Relaxed point defects in YHfN2 (R-3m)

Each is one defect in a periodic cell, named by the atoms that it adds and removes. Nearby atoms may have rearranged, and its site needn't be the most stable one. Unless it was free, the lattice is the bulk crystal's, which may come from another functional.

O in place of one N atom (Hf16N31OY16), relaxed in r2SCAN:
64
Lattice="6.5938 -3.8069 -5.4715 0 7.6138 -5.4715 6.5938 3.8069 5.4715" pbc="T T T"
Y 6.594 3.807 -10.93
N 6.594 1.914 -9.42
N 4.954 4.754 -9.42
N 8.233 4.754 -9.42
Hf 6.594 0.006 -8.206
Hf 3.302 5.707 -8.206
Hf 9.885 5.707 -8.206
O 6.594 3.807 -6.967
Y 6.594 1.879 -5.44
Y 4.924 4.771 -5.44
Y 8.264 4.771 -5.44
N 3.292 0.001 -3.967
N 6.594 -0.01 -3.972
N 9.895 0.001 -3.967
N 1.647 2.85 -3.967
N 4.95 2.858 -3.977
N 8.238 2.858 -3.977
N 11.54 2.85 -3.967
N 3.288 5.715 -3.972
N 6.594 5.705 -3.977
N 9.899 5.715 -3.972
N 4.949 8.569 -3.967
N 8.239 8.569 -3.967
Hf 6.594 -1.823 -2.775
Hf 1.718 6.622 -2.775
Hf 11.47 6.622 -2.775
Hf 1.647 0.951 -2.733
Hf 4.934 0.962 -2.733
Hf 8.254 0.962 -2.733
Hf 3.3 3.791 -2.733
Hf 6.594 3.807 -2.734
Hf 9.887 3.791 -2.733
Hf 4.961 6.667 -2.733
Hf 8.227 6.667 -2.733
N 4.957 -0.963 -1.505
N 8.231 -0.963 -1.505
N 3.297 1.904 -1.502
N 6.594 1.909 -1.5
N 9.891 1.904 -1.502
N 1.644 4.774 -1.505
N 4.95 4.756 -1.5
N 8.237 4.756 -1.5
N 11.543 4.774 -1.505
N 3.281 7.61 -1.505
N 6.594 7.614 -1.502
N 9.906 7.61 -1.505
Y 3.301 0.006 -0.011
Y 6.594 0.001 -0.001
Y 9.887 0.006 -0.011
Y 1.655 2.856 -0.011
Y 4.944 2.854 0.002
Y 8.244 2.854 0.002
Y 11.532 2.856 -0.011
Y 3.298 5.71 -0.001
Y 6.594 5.712 0.002
Y 9.89 5.71 -0.001
Y 4.948 8.56 -0.011
Y 8.239 8.56 -0.011
N 6.594 3.807 1.502
Hf 6.594 1.905 2.739
Hf 4.947 4.758 2.739
N 4.948 2.857 3.968
N 8.24 2.857 3.968
N 6.594 5.707 3.968

Cu in place of one Y atom (CuHf16N32Y15), relaxed in r2SCAN:
64
Lattice="6.5938 -3.8069 -5.4715 0 7.6138 -5.4715 6.5938 3.8069 5.4715" pbc="T T T"
N 6.579 1.858 -9.369
N 8.219 4.745 -9.431
N 4.898 4.769 -9.369
Hf 6.588 -0.005 -8.194
Hf 4.966 2.867 -8.222
Hf 8.203 2.859 -8.229
Hf 3.289 5.708 -8.194
Hf 6.578 5.674 -8.229
Hf 9.882 5.705 -8.211
N 6.59 3.805 -6.971
Y 4.971 -1.012 -5.457
Y 8.232 -0.971 -5.465
Y 3.296 1.903 -5.47
Y 6.589 1.894 -5.469
Y 9.891 1.911 -5.468
Y 1.61 4.811 -5.457
Y 4.935 4.76 -5.469
Y 8.25 4.763 -5.475
Y 11.568 4.817 -5.464
Y 3.275 7.614 -5.465
Y 6.601 7.61 -5.468
Y 9.956 7.61 -5.464
N 3.301 -0.007 -3.968
N 6.592 -0.022 -3.97
N 9.883 -0.005 -3.974
N 1.645 2.862 -3.968
N 4.945 2.855 -3.963
N 8.242 2.856 -3.963
N 11.54 2.863 -3.966
N 3.277 5.72 -3.97
N 6.594 5.709 -3.963
N 9.906 5.719 -3.966
N 4.937 8.561 -3.974
N 8.25 8.562 -3.966
Hf 4.941 0.94 -2.732
Hf 8.247 0.936 -2.729
Hf 3.285 3.809 -2.732
Hf 6.597 3.808 -2.732
Hf 9.907 3.804 -2.729
Hf 4.934 6.674 -2.729
Hf 8.248 6.677 -2.729
N 8.251 -0.953 -1.499
N 4.937 -0.949 -1.491
N 3.287 1.898 -1.5
N 6.596 1.901 -1.501
N 9.908 1.888 -1.493
N 11.537 4.739 -1.483
N 1.647 4.75 -1.491
N 4.944 4.762 -1.501
N 8.241 4.758 -1.498
N 3.3 7.622 -1.5
N 6.589 7.636 -1.493
N 9.872 7.622 -1.483
Cu 0.455 0.262 -0.251
Y 8.249 2.846 0.008
Y 4.942 2.853 0.002
Y 6.589 5.721 0.008
N 6.595 3.808 1.511
Hf 8.232 4.753 2.743
Hf 6.575 1.926 2.757
Hf 4.955 4.731 2.757
N 4.902 2.83 3.917
N 8.234 2.85 3.956
N 6.585 5.706 3.956

Cu in place of one Hf atom (CuHf15N32Y16), relaxed in r2SCAN:
64
Lattice="6.5938 -3.8069 -5.4715 0 7.6138 -5.4715 6.5938 3.8069 5.4715" pbc="T T T"
N 6.593 1.903 -9.437
N 4.945 4.759 -9.437
N 8.242 4.759 -9.44
Hf 8.242 2.848 -8.19
Hf 4.944 2.855 -8.19
Hf 6.587 5.714 -8.19
N 6.594 3.807 -6.952
Y 4.939 -0.945 -5.464
Y 8.245 -0.943 -5.467
Y 9.876 1.906 -5.459
Y 1.651 4.75 -5.464
Y 8.236 4.755 -5.454
Y 3.306 7.611 -5.467
Y 6.589 7.6 -5.459
Y 6.582 1.933 -5.41
Y 4.965 4.734 -5.41
N 3.279 -0.014 -3.97
N 6.59 0.008 -3.963
N 9.897 -0.008 -3.968
N 1.627 2.847 -3.97
N 4.823 2.784 -4.004
N 8.316 2.805 -4.002
N 11.545 2.853 -3.967
N 3.302 5.703 -3.963
N 9.892 5.711 -3.966
N 6.587 5.799 -4.002
N 4.941 8.575 -3.968
N 8.244 8.572 -3.967
Cu 7.061 4.072 -2.93
Hf 3.298 -1.898 -2.73
Hf 4.969 1.004 -2.729
Hf 8.2 0.986 -2.719
Hf 0.005 3.805 -2.73
Hf 3.354 3.801 -2.729
Hf 9.868 3.803 -2.731
Hf 4.954 6.608 -2.719
Hf 8.228 6.644 -2.731
N 4.939 -0.975 -1.491
N 8.244 -0.963 -1.497
N 3.298 1.904 -1.497
N 9.882 1.91 -1.501
N 1.626 4.765 -1.491
N 11.548 4.76 -1.495
N 3.288 7.621 -1.497
N 6.595 7.603 -1.501
N 9.897 7.621 -1.495
N 6.583 1.77 -1.447
N 4.824 4.816 -1.447
N 8.326 4.807 -1.446
Y 4.967 2.868 -0.058
Y 0.001 0 0.002
Y 9.886 0.002 0.001
Y 8.212 2.858 -0.045
Y 6.581 5.683 -0.045
Y 9.879 5.704 0.001
Y 4.945 8.56 0.001
N 6.59 3.805 1.485
Hf 3.3 1.905 2.729
Hf 6.588 1.899 2.723
Hf 4.938 4.756 2.723
Hf 8.243 4.759 2.722
N 4.944 2.854 3.971
N 8.242 2.854 3.974
N 6.592 5.71 3.974

Cu in place of one N atom (CuHf16N31Y16), relaxed in r2SCAN:
64
Lattice="6.5938 -3.8069 -5.4715 0 7.6138 -5.4715 6.5938 3.8069 5.4715" pbc="T T T"
Y 6.594 3.807 -10.907
N 6.594 1.863 -9.481
N 4.91 4.779 -9.481
N 8.277 4.779 -9.481
Hf 6.594 0.027 -8.204
Hf 3.32 5.697 -8.204
Hf 9.867 5.697 -8.204
Cu 6.594 3.807 -6.878
Y 3.328 1.922 -5.489
Y 9.859 1.922 -5.489
Y 6.594 7.577 -5.489
Y 6.594 1.804 -5.397
Y 4.859 4.808 -5.397
Y 8.328 4.808 -5.397
N 3.284 0.009 -3.977
N 6.594 0.004 -3.966
N 9.904 0.009 -3.977
N 1.649 2.839 -3.977
N 11.538 2.839 -3.977
N 3.3 5.708 -3.966
N 9.887 5.708 -3.966
N 4.96 8.573 -3.977
N 8.228 8.573 -3.977
N 4.935 2.849 -3.93
N 8.253 2.849 -3.93
N 6.594 5.723 -3.93
Hf 6.594 -1.807 -2.795
Hf 6.594 3.807 -2.755
Hf 1.732 6.614 -2.795
Hf 11.456 6.614 -2.795
Hf 4.932 0.954 -2.729
Hf 8.256 0.954 -2.729
Hf 3.292 3.794 -2.729
Hf 9.896 3.794 -2.729
Hf 4.954 6.673 -2.729
Hf 8.234 6.673 -2.729
N 4.911 -0.91 -1.511
N 8.276 -0.91 -1.511
N 3.291 1.9 -1.501
N 6.594 1.905 -1.488
N 9.896 1.9 -1.501
N 1.668 4.708 -1.511
N 11.52 4.708 -1.511
N 4.947 4.758 -1.488
N 8.241 4.758 -1.488
N 3.35 7.623 -1.511
N 6.594 7.62 -1.501
N 9.837 7.623 -1.511
Y 3.293 0.01 -0.01
Y 9.895 0.01 -0.01
Y 1.655 2.847 -0.01
Y 11.533 2.847 -0.01
Y 4.943 2.854 -0.001
Y 8.244 2.854 -0.001
Y 6.594 5.713 -0.001
Y 4.956 8.564 -0.01
Y 8.232 8.564 -0.01
N 6.594 3.807 1.492
Hf 6.594 1.905 2.734
Hf 4.947 4.758 2.734
Hf 8.241 4.758 2.734
N 4.957 2.862 3.957
N 8.23 2.862 3.957
N 6.594 5.696 3.957

Bi in place of one Y atom (BiHf16N32Y15), relaxed in r2SCAN:
64
Lattice="6.5938 -3.8069 -5.4715 0 7.6138 -5.4715 6.5938 3.8069 5.4715" pbc="T T T"
N 6.598 1.888 -9.362
N 4.934 4.77 -9.362
N 8.262 4.77 -9.362
Hf 4.934 2.849 -8.169
Hf 8.262 2.848 -8.169
Hf 6.598 5.731 -8.169
N 6.597 3.809 -6.954
Y 4.95 -0.951 -5.47
Y 3.301 1.906 -5.47
Y 6.598 1.895 -5.462
Y 1.652 4.762 -5.47
Y 4.94 4.766 -5.462
Y 8.255 4.766 -5.462
N 3.308 0.001 -3.976
N 6.598 -0.013 -3.964
N 9.887 0.001 -3.976
N 1.655 2.864 -3.976
N 4.954 2.86 -3.964
N 8.241 2.86 -3.964
N 11.54 2.864 -3.976
N 3.288 5.72 -3.964
N 6.598 5.707 -3.964
N 9.908 5.72 -3.964
N 4.945 8.562 -3.976
N 8.251 8.562 -3.976
Hf 3.301 -1.901 -2.734
Hf 4.947 0.95 -2.734
Hf 8.249 0.95 -2.734
Hf 0.004 3.809 -2.734
Hf 3.296 3.809 -2.734
Hf 6.598 3.809 -2.734
Hf 9.899 3.809 -2.734
Hf 4.947 6.668 -2.734
Hf 8.248 6.668 -2.734
N 4.945 -0.944 -1.493
N 8.251 -0.944 -1.493
N 3.288 1.898 -1.505
N 6.598 1.911 -1.505
N 9.908 1.898 -1.505
N 1.655 4.754 -1.493
N 4.954 4.758 -1.505
N 8.242 4.758 -1.505
N 11.54 4.754 -1.493
N 3.308 7.617 -1.493
N 6.598 7.631 -1.505
N 9.887 7.617 -1.493
Bi 0.004 0.002 0.002
Y 3.299 0.002 0.001
Y 6.598 0.002 0.001
Y 9.896 0.002 0.001
Y 1.652 2.856 0.001
Y 4.94 2.852 -0.007
Y 8.255 2.852 -0.007
Y 3.301 5.712 0.001
Y 6.598 5.723 -0.007
Y 4.95 8.569 0.001
N 6.598 3.809 1.485
Hf 3.301 1.906 2.737
Hf 6.598 1.888 2.7
Hf 4.934 4.77 2.7
Hf 8.262 4.77 2.7
N 4.934 2.848 3.893
N 8.262 2.848 3.893
N 6.598 5.73 3.893

Bi in place of one Hf atom (BiHf15N32Y16), relaxed in r2SCAN:
64
Lattice="6.5938 -3.8069 -5.4715 0 7.6138 -5.4715 6.5938 3.8069 5.4715" pbc="T T T"
N 6.598 1.91 -9.438
N 4.953 4.759 -9.438
N 8.243 4.759 -9.439
Hf 4.955 2.861 -8.203
Hf 8.24 2.86 -8.203
Hf 6.597 5.706 -8.203
N 6.598 3.809 -6.953
Y 4.954 -0.957 -5.47
Y 3.3 1.905 -5.47
Y 6.597 1.888 -5.485
Y 1.648 4.769 -5.47
Y 4.934 4.769 -5.485
Y 8.261 4.77 -5.485
N 3.298 -0.005 -3.972
N 6.598 -0.001 -3.966
N 9.898 -0.005 -3.972
N 4.841 2.795 -4.017
N 8.355 2.795 -4.017
N 1.645 2.858 -3.972
N 11.55 2.858 -3.972
N 3.298 5.714 -3.966
N 9.897 5.714 -3.966
N 6.598 5.837 -4.017
N 4.945 8.574 -3.972
N 8.251 8.573 -3.972
Hf 3.301 -1.901 -2.734
Hf 4.929 0.92 -2.735
Hf 8.265 0.919 -2.734
Hf 0.004 3.809 -2.734
Hf 3.261 3.808 -2.735
Bi 6.599 3.81 -2.734
Hf 9.934 3.808 -2.734
Hf 4.929 6.698 -2.734
Hf 8.265 6.699 -2.734
N 4.944 -0.956 -1.496
N 8.25 -0.955 -1.496
N 6.598 1.781 -1.453
N 3.299 1.904 -1.502
N 9.897 1.904 -1.503
N 1.644 4.76 -1.496
N 4.842 4.824 -1.453
N 8.352 4.822 -1.452
N 11.55 4.76 -1.496
N 3.298 7.623 -1.496
N 6.598 7.619 -1.503
N 9.897 7.623 -1.496
Y 0.004 0.002 0.002
Y 3.292 0.002 0.001
Y 6.598 0.002 0.001
Y 9.904 0.002 0.001
Y 1.648 2.85 0.001
Y 4.935 2.849 0.017
Y 8.261 2.849 0.017
Y 3.301 5.712 0.001
Y 6.598 5.73 0.017
Y 4.954 8.576 0.001
N 6.598 3.809 1.485
Hf 3.301 1.906 2.737
Hf 6.597 1.913 2.734
Hf 4.955 4.757 2.734
Hf 8.24 4.757 2.734
N 4.953 2.86 3.97
N 8.243 2.859 3.97
N 6.598 5.709 3.97

Bi in place of one N atom (BiHf16N31Y16), relaxed in r2SCAN:
64
Lattice="6.5938 -3.8069 -5.4715 0 7.6138 -5.4715 6.5938 3.8069 5.4715" pbc="T T T"
Y 6.598 3.809 -10.918
N 6.598 1.859 -9.484
N 4.909 4.784 -9.484
N 8.287 4.784 -9.484
Bi 6.598 3.81 -6.85
Y 3.315 1.914 -5.484
Y 9.88 1.915 -5.485
Y 6.598 7.599 -5.485
Y 6.597 1.7 -5.314
Y 4.77 4.864 -5.313
Y 8.426 4.864 -5.315
N 3.284 0.01 -3.974
N 6.597 0.022 -3.952
N 9.911 0.01 -3.973
N 1.65 2.839 -3.974
N 11.544 2.839 -3.974
N 3.317 5.702 -3.951
N 9.878 5.703 -3.952
N 4.964 8.578 -3.973
N 8.231 8.578 -3.974
N 4.939 2.851 -3.932
N 8.257 2.852 -3.932
N 6.598 5.725 -3.932
Hf 6.598 -1.699 -2.877
Hf 1.827 6.563 -2.877
Hf 11.368 6.563 -2.876
Hf 3.309 -1.906 -2.741
Hf 4.909 0.97 -2.711
Hf 8.286 0.97 -2.71
Hf 0.004 3.819 -2.741
Hf 3.295 3.766 -2.711
Hf 6.599 3.81 -2.729
Hf 9.9 3.766 -2.711
Hf 4.983 6.691 -2.71
Hf 8.212 6.69 -2.711
N 4.925 -0.904 -1.516
N 8.271 -0.904 -1.516
N 3.297 1.903 -1.499
N 6.598 1.914 -1.485
N 9.899 1.903 -1.499
N 1.679 4.717 -1.516
N 11.516 4.717 -1.516
N 4.957 4.757 -1.485
N 8.239 4.756 -1.485
N 3.353 7.615 -1.516
N 6.598 7.621 -1.499
N 9.843 7.614 -1.515
Y 3.298 0.03 -0.027
Y 9.898 0.03 -0.026
Y 1.675 2.841 -0.027
Y 11.52 2.84 -0.026
Y 4.953 2.86 0.008
Y 8.243 2.859 0.009
Y 6.598 5.709 0.009
Y 4.975 8.556 -0.026
Y 8.22 8.556 -0.026
N 6.597 3.809 1.498
Hf 3.293 1.901 2.73
Hf 6.599 1.917 2.731
Hf 4.959 4.756 2.731
Hf 8.236 4.755 2.731
N 4.961 2.864 3.954
N 8.234 2.864 3.954
N 6.598 5.699 3.954

W in place of one Y atom (Hf16N32WY15), relaxed in r2SCAN:
64
Lattice="6.5938 -3.8069 -5.4715 0 7.6138 -5.4715 6.5938 3.8069 5.4715" pbc="T T T"
N 6.594 1.918 -9.421
N 4.958 4.751 -9.421
N 8.23 4.751 -9.421
Hf 4.965 2.866 -8.233
Hf 8.223 2.866 -8.233
Hf 6.594 5.688 -8.233
N 6.594 3.807 -6.993
Y 4.977 -1.007 -5.471
Y 3.297 1.903 -5.471
Y 6.594 1.897 -5.469
Y 1.616 4.814 -5.471
Y 4.94 4.762 -5.469
Y 8.248 4.762 -5.469
N 3.302 -0.008 -3.97
N 6.594 -0.024 -3.973
N 9.886 -0.008 -3.97
N 1.644 2.864 -3.97
N 4.945 2.855 -3.969
N 8.242 2.855 -3.969
N 11.543 2.864 -3.97
N 3.276 5.723 -3.973
N 6.594 5.711 -3.969
N 9.912 5.723 -3.973
N 4.936 8.565 -3.97
N 8.252 8.565 -3.97
Hf 3.297 -1.903 -2.736
Hf 4.943 0.948 -2.736
Hf 8.244 0.948 -2.736
Hf 0 3.807 -2.736
Hf 3.292 3.807 -2.736
Hf 6.594 3.807 -2.736
Hf 9.895 3.807 -2.736
Hf 4.943 6.666 -2.736
Hf 8.244 6.666 -2.736
N 4.936 -0.951 -1.501
N 8.252 -0.951 -1.501
N 3.276 1.891 -1.498
N 6.594 1.903 -1.503
N 9.912 1.891 -1.498
N 1.644 4.75 -1.501
N 4.945 4.759 -1.503
N 8.242 4.759 -1.503
N 11.543 4.75 -1.501
N 3.302 7.622 -1.501
N 6.594 7.638 -1.498
N 9.886 7.622 -1.501
W 0 0 0
Y 3.233 0 0
Y 6.594 0 0
Y 9.955 0 0
Y 1.616 2.8 0
Y 4.94 2.852 -0.002
Y 8.248 2.852 -0.002
Y 3.297 5.71 0
Y 6.594 5.716 -0.002
Y 4.977 8.621 0
N 6.594 3.807 1.521
Hf 3.297 1.903 2.736
Hf 6.594 1.926 2.762
Hf 4.965 4.748 2.762
Hf 8.223 4.748 2.762
N 4.958 2.862 3.95
N 8.23 2.862 3.95
N 6.594 5.696 3.95

W in place of one Hf atom (Hf15N32WY16), relaxed in r2SCAN:
64
Lattice="6.5938 -3.8069 -5.4715 0 7.6138 -5.4715 6.5938 3.8069 5.4715" pbc="T T T"
N 6.598 1.902 -9.437
N 4.946 4.763 -9.437
N 8.249 4.763 -9.437
Hf 4.954 2.86 -8.208
Hf 8.241 2.86 -8.208
Hf 6.598 5.707 -8.208
N 6.598 3.809 -6.953
Y 4.951 -0.953 -5.47
Y 3.301 1.906 -5.47
Y 1.65 4.765 -5.47
Y 6.598 1.931 -5.433
Y 4.971 4.748 -5.434
Y 8.224 4.748 -5.434
N 3.297 -0.004 -3.968
N 6.598 0.027 -3.961
N 9.899 -0.004 -3.968
N 4.908 2.834 -3.991
N 8.288 2.833 -3.991
N 1.645 2.857 -3.968
N 11.55 2.857 -3.968
N 3.322 5.7 -3.961
N 9.873 5.7 -3.961
N 6.598 5.76 -3.99
N 4.946 8.574 -3.968
N 8.249 8.574 -3.968
Hf 3.301 -1.901 -2.734
Hf 1.647 0.951 -2.732
Hf 4.969 0.989 -2.734
Hf 8.226 0.989 -2.734
Hf 0.004 3.809 -2.734
Hf 3.341 3.809 -2.734
W 6.597 3.809 -2.735
Hf 9.854 3.809 -2.734
Hf 4.969 6.63 -2.734
Hf 8.226 6.629 -2.734
N 4.946 -0.956 -1.501
N 8.249 -0.956 -1.501
N 3.322 1.918 -1.508
N 6.598 1.858 -1.478
N 9.873 1.918 -1.507
N 1.645 4.761 -1.501
N 4.908 4.785 -1.478
N 8.287 4.785 -1.478
N 11.55 4.761 -1.501
N 3.297 7.622 -1.501
N 6.598 7.591 -1.507
N 9.899 7.622 -1.501
Y 0.004 0.002 0.001
Y 3.296 0.002 0.001
Y 6.598 0.002 0.001
Y 9.899 0.002 0.001
Y 1.65 2.853 0.001
Y 4.971 2.87 -0.035
Y 8.224 2.87 -0.035
Y 3.301 5.712 0.001
Y 6.598 5.687 -0.035
Y 4.951 8.571 0.001
N 6.598 3.809 1.485
Hf 3.301 1.906 2.737
Hf 6.598 1.911 2.739
Hf 4.954 4.758 2.739
N 4.946 2.856 3.968
N 8.249 2.855 3.968
N 6.598 5.716 3.968

W in place of one N atom (Hf16N31WY16), relaxed in r2SCAN:
64
Lattice="6.5938 -3.8069 -5.4715 0 7.6138 -5.4715 6.5938 3.8069 5.4715" pbc="T T T"
N 6.598 1.89 -9.451
N 4.935 4.769 -9.451
N 8.26 4.769 -9.451
Hf 4.96 2.864 -8.193
Hf 8.235 2.864 -8.192
Hf 6.598 5.7 -8.193
W 6.597 3.809 -6.365
Y 3.332 1.923 -5.485
Y 9.864 1.923 -5.485
Y 6.598 7.581 -5.485
Y 6.598 1.633 -5.44
Y 4.713 4.898 -5.44
Y 8.482 4.897 -5.44
N 3.284 0.008 -3.998
N 9.911 0.007 -3.997
N 1.649 2.84 -3.997
N 11.547 2.84 -3.997
N 4.962 8.58 -3.997
N 8.233 8.58 -3.997
N 6.598 -0.054 -3.929
N 4.901 2.83 -3.921
N 8.294 2.83 -3.922
N 3.252 5.741 -3.929
N 9.943 5.74 -3.929
N 6.598 5.768 -3.921
Hf 6.598 3.809 -2.866
Hf 4.936 0.951 -2.734
Hf 8.259 0.95 -2.734
Hf 3.291 3.799 -2.734
Hf 9.904 3.799 -2.734
Hf 4.953 6.677 -2.734
Hf 8.242 6.677 -2.734
N 4.869 -0.873 -1.523
N 8.326 -0.874 -1.523
N 3.293 1.901 -1.511
N 6.598 1.902 -1.522
N 9.903 1.901 -1.511
N 1.678 4.654 -1.523
N 11.518 4.653 -1.523
N 4.946 4.762 -1.522
N 8.249 4.763 -1.522
N 3.407 7.648 -1.523
N 6.598 7.625 -1.511
N 9.789 7.648 -1.523
Y 3.275 0.033 -0.008
Y 9.92 0.033 -0.008
Y 1.666 2.82 -0.008
Y 11.53 2.82 -0.008
Y 4.955 2.86 -0.035
Y 8.24 2.861 -0.035
Y 6.598 5.706 -0.035
Y 4.989 8.575 -0.008
Y 8.207 8.575 -0.008
N 6.598 3.809 1.466
Hf 3.334 1.925 2.718
Hf 6.598 1.91 2.717
Hf 9.861 1.925 2.718
Hf 4.953 4.759 2.717
Hf 8.243 4.759 2.717
Hf 6.598 7.577 2.718
N 4.963 2.865 3.954
N 8.232 2.865 3.953
N 6.598 5.697 3.953
Y 6.598 3.809 5.461

Be in place of one Y atom (BeHf16N32Y15), relaxed in r2SCAN:
64
Lattice="6.5938 -3.8069 -5.4715 0 7.6138 -5.4715 6.5938 3.8069 5.4715" pbc="T T T"
N 8.081 4.665 -9.653
N 6.569 1.831 -9.359
N 4.87 4.774 -9.359
Hf 6.587 -0.002 -8.186
Hf 8.19 2.846 -8.246
Hf 4.953 2.86 -8.216
Hf 3.292 5.705 -8.186
Hf 6.56 5.669 -8.246
N 6.588 3.803 -6.985
Y 6.589 1.895 -5.47
Y 9.891 1.919 -5.468
Y 4.936 4.759 -5.47
Y 8.247 4.761 -5.487
Y 11.556 4.806 -5.46
Y 6.607 7.607 -5.468
Y 9.94 7.605 -5.46
Y 4.966 -1.018 -5.441
Y 1.601 4.81 -5.441
N 3.303 -0.016 -3.959
N 6.591 -0.019 -3.97
N 9.898 0.003 -3.968
N 1.638 2.868 -3.959
N 4.948 2.857 -3.963
N 8.243 2.859 -3.961
N 3.279 5.718 -3.97
N 6.598 5.709 -3.961
N 9.899 5.715 -3.962
N 4.951 8.57 -3.968
N 11.553 2.854 -3.943
N 8.249 8.578 -3.943
Hf 1.665 0.961 -2.754
Hf 4.95 0.944 -2.732
Hf 8.247 0.936 -2.73
Hf 3.293 3.815 -2.732
Hf 6.604 3.813 -2.735
Hf 9.909 3.798 -2.721
Hf 4.934 6.674 -2.73
Hf 8.243 6.682 -2.721
N 4.948 -0.956 -1.5
N 8.249 -0.968 -1.524
N 3.305 1.908 -1.508
N 6.601 1.9 -1.502
N 9.907 1.882 -1.485
N 11.54 4.731 -1.478
N 1.647 4.763 -1.5
N 4.946 4.766 -1.502
N 8.24 4.757 -1.498
N 3.287 7.628 -1.524
N 6.584 7.639 -1.485
N 9.867 7.628 -1.478
Be 0.649 0.375 -0.383
Y 3.32 0.005 0.008
Y 8.247 2.846 0.015
Y 1.665 2.872 0.008
Y 4.95 2.858 -0.001
Y 6.588 5.719 0.015
Y 9.887 5.708 0.004
N 6.594 3.807 1.512
Hf 3.298 1.904 2.73
Hf 6.552 1.928 2.76
Hf 4.945 4.71 2.76
N 4.881 2.818 3.915
N 8.109 2.994 4.106
N 6.647 5.525 4.106

Be in place of one Hf atom (BeHf15N32Y16), relaxed in r2SCAN:
64
Lattice="6.5938 -3.8069 -5.4715 0 7.6138 -5.4715 6.5938 3.8069 5.4715" pbc="T T T"
N 6.597 1.904 -9.437
N 4.948 4.761 -9.437
N 8.243 4.759 -9.442
Hf 8.24 2.845 -8.191
Hf 4.951 2.858 -8.194
Hf 6.584 5.714 -8.191
N 6.597 3.809 -6.953
Y 4.936 -0.946 -5.461
Y 8.24 -0.935 -5.462
Y 1.649 4.748 -5.461
Y 8.269 4.774 -5.494
Y 3.31 7.603 -5.462
Y 6.56 1.939 -5.41
Y 9.841 1.923 -5.44
Y 4.96 4.711 -5.41
Y 6.586 7.561 -5.44
N 3.273 -0.015 -3.974
N 6.583 0.016 -3.959
N 9.887 0.007 -3.971
N 1.624 2.842 -3.974
N 4.806 2.775 -4.016
N 11.539 2.851 -3.978
N 3.306 5.693 -3.959
N 9.917 5.726 -3.972
N 4.95 8.559 -3.971
N 8.238 8.568 -3.978
N 8.197 2.967 -3.898
N 6.668 5.615 -3.898
Be 7.288 4.208 -2.976
Hf 3.298 -1.891 -2.727
Hf 4.963 1.001 -2.729
Hf 8.182 0.982 -2.693
Hf 0.011 3.802 -2.727
Hf 3.349 3.797 -2.729
Hf 9.924 3.811 -2.738
Hf 4.942 6.595 -2.693
Hf 8.262 6.689 -2.738
N 8.215 4.743 -1.593
N 4.94 -0.978 -1.487
N 8.242 -0.948 -1.504
N 3.292 1.901 -1.496
N 9.884 1.912 -1.505
N 1.623 4.767 -1.487
N 11.542 4.764 -1.486
N 3.3 7.612 -1.504
N 6.598 7.604 -1.505
N 9.897 7.614 -1.486
N 6.578 1.755 -1.43
N 4.809 4.819 -1.43
Y 4.96 2.864 -0.053
Y 0.007 0.004 -0.002
Y 9.894 0.007 -0.004
Y 8.201 2.836 -0.046
Y 6.557 5.684 -0.046
Y 9.843 5.683 -0.016
Y 4.953 8.565 -0.004
N 6.584 3.801 1.48
Hf 3.301 1.906 2.719
Hf 6.583 1.893 2.722
Hf 4.931 4.755 2.722
Hf 8.237 4.756 2.717
N 4.947 2.856 3.965
N 8.241 2.854 3.972
N 6.592 5.71 3.972

Be in place of one N atom (BeHf16N31Y16), relaxed in r2SCAN:
64
Lattice="6.5938 -3.8069 -5.4715 0 7.6138 -5.4715 6.5938 3.8069 5.4715" pbc="T T T"
Y 6.598 3.809 -10.906
N 6.598 1.862 -9.489
N 4.912 4.782 -9.488
N 8.283 4.782 -9.488
Hf 6.597 0.035 -8.199
Hf 3.329 5.696 -8.199
Hf 9.867 5.697 -8.199
Be 6.598 3.809 -6.887
Y 4.952 -0.954 -5.47
Y 3.338 1.927 -5.488
Y 9.857 1.927 -5.488
Y 1.649 4.765 -5.47
Y 6.598 7.573 -5.488
Y 6.598 1.846 -5.438
Y 4.898 4.79 -5.438
Y 8.297 4.79 -5.438
N 3.292 0.01 -3.977
N 6.598 0.01 -3.959
N 9.903 0.011 -3.977
N 1.655 2.846 -3.977
N 11.54 2.846 -3.977
N 3.308 5.709 -3.959
N 9.888 5.708 -3.959
N 4.961 8.571 -3.977
N 8.235 8.571 -3.977
N 4.932 2.848 -3.922
N 8.263 2.848 -3.922
N 6.598 5.732 -3.922
Hf 6.598 -1.879 -2.758
Hf 6.598 3.809 -2.769
Hf 1.672 6.653 -2.758
Hf 11.523 6.653 -2.758
Hf 4.948 0.948 -2.733
Hf 8.247 0.947 -2.733
Hf 1.652 0.954 -2.737
Hf 3.295 3.811 -2.733
Hf 9.901 3.811 -2.733
Hf 4.944 6.668 -2.733
Hf 8.251 6.669 -2.733
N 4.908 -0.903 -1.505
N 8.287 -0.903 -1.505
N 3.293 1.901 -1.498
N 6.598 1.902 -1.49
N 9.903 1.901 -1.498
N 1.672 4.702 -1.505
N 11.523 4.702 -1.505
N 4.946 4.762 -1.49
N 8.249 4.763 -1.49
N 3.362 7.628 -1.505
N 6.598 7.626 -1.498
N 9.834 7.628 -1.505
Y 3.295 0.003 0.001
Y 9.9 0.003 0.002
Y 1.65 2.852 0.001
Y 4.947 2.856 -0.002
Y 8.249 2.856 -0.002
Y 6.598 5.716 -0.002
Y 4.952 8.572 0.002
N 6.597 3.809 1.492
Hf 6.598 1.905 2.734
Hf 4.949 4.761 2.734
N 4.96 2.864 3.96
N 8.235 2.864 3.96
N 6.598 5.7 3.959
